Relaxed surfaces of Pd3Te8 (R-3)

Miller indices refer to the conventional cell with roughly a = 9.5 Å, c = 10.8 Å. A slab's termination, or an adsorbate's site, needn't be the most stable one. Unless it was free, the lattice is the bulk crystal's, which may come from another functional.

A (10-11) slab (6 Pd and 16 Te atoms), relaxed in RPBE with the first 11 atoms held:
22
Lattice="6.654 0 0 -0.3291 6.6458 0 0 0 26.1957" pbc="T T F"
Te 3.133 1.491 5.722
Te 6.186 6.545 5.843
Pd 5.476 2.285 6.75
Pd 2.002 5.744 6.756
Te 1.31 3.149 7.257
Te 4.548 4.822 7.373
Te 1.757 0.106 9.285
Te 4.66 1.481 9.578
Pd 5.502 5.781 10.227
Te 0.019 3.436 10.875
Te 2.923 4.811 11.169
Te 0.282 0.201 12.567
Te 3.562 1.928 12.579
Pd 5.994 2.704 13.522
Pd 2.426 5.98 13.557
Te 4.974 5.218 14.274
Te 1.746 3.46 14.541
Te 2.167 0.385 16.076
Te 5.357 2.024 16.198
Pd 6.001 6.198 16.683
Te 0.474 3.895 17.41
Te 3.592 5.762 17.892

A (10-11) slab with O added as an adsorbate (1 O, 6 Pd and 16 Te atoms), relaxed in RPBE with the first 11 atoms held:
23
Lattice="6.654 0 0 -0.3291 6.6458 0 0 0 26.1957" pbc="T T F"
Te 3.133 1.491 5.722
Te 6.186 6.545 5.843
Pd 5.476 2.285 6.75
Pd 2.002 5.744 6.756
Te 1.31 3.149 7.257
Te 4.548 4.822 7.373
Te 1.757 0.106 9.285
Te 4.66 1.481 9.578
Pd 5.502 5.781 10.227
Te 0.019 3.436 10.875
Te 2.923 4.811 11.169
Te 3.58 1.93 12.52
Te 0.302 0.2 12.57
Pd 6.004 2.694 13.505
Pd 2.456 5.998 13.544
Te 4.995 5.199 14.296
Te 1.741 3.497 14.549
Te 2.147 0.472 15.979
Te 5.365 1.999 16.165
Pd 6.047 6.147 16.708
Te 0.639 3.847 17.413
Te 3.655 6.073 18.015
O 2.814 4.333 18.074

A (10-11) slab with O added as an adsorbate (1 O, 6 Pd and 16 Te atoms), relaxed in RPBE with the first 11 atoms held:
23
Lattice="6.654 0 0 -0.3291 6.6458 0 0 0 26.1957" pbc="T T F"
Te 3.133 1.491 5.722
Te 6.186 6.545 5.843
Pd 5.476 2.285 6.75
Pd 2.002 5.744 6.756
Te 1.31 3.149 7.257
Te 4.548 4.822 7.373
Te 1.757 0.106 9.285
Te 4.66 1.481 9.578
Pd 5.502 5.781 10.227
Te 0.019 3.436 10.875
Te 2.923 4.811 11.169
Te 0.347 0.202 12.504
Te 3.613 2.021 12.456
Pd 6.039 2.729 13.482
Pd 2.44 5.979 13.513
Te 4.978 5.267 14.238
Te 1.77 3.329 14.688
Te 2.135 0.442 15.904
Te 5.285 2.054 16.023
Pd 5.972 6.319 16.604
Te -0.014 4.043 17.739
Te 3.799 5.718 18.014
O 4.951 4.117 18.81

A (10-11) slab with O added as an adsorbate (1 O, 6 Pd and 16 Te atoms), relaxed in RPBE with the first 11 atoms held:
23
Lattice="6.654 0 0 -0.3291 6.6458 0 0 0 26.1957" pbc="T T F"
Te 3.507 5.712 5.772
Te 0.426 3.838 6.255
Pd 5.943 6.158 6.937
Te 5.268 1.976 7.412
Te 2.102 0.349 7.605
Te 1.615 3.42 9.192
Te 4.883 5.131 9.283
Pd 5.831 2.631 10.151
Pd 2.34 5.954 10.151
Te 0.125 0.132 11.018
Te 3.431 1.929 11.169
Te 2.964 5.003 12.658
Te -0.158 3.331 12.854
Pd 5.471 5.773 13.445
Te 4.82 1.515 14.267
Te 1.281 6.568 14.376
Te 4.426 4.719 16.52
Te 1.195 3.129 16.645
Pd 5.368 2.197 17.04
Pd 1.911 5.705 17.019
Te 6.124 6.468 17.963
Te 3.364 1.062 18.376
O 1.876 2.441 18.433
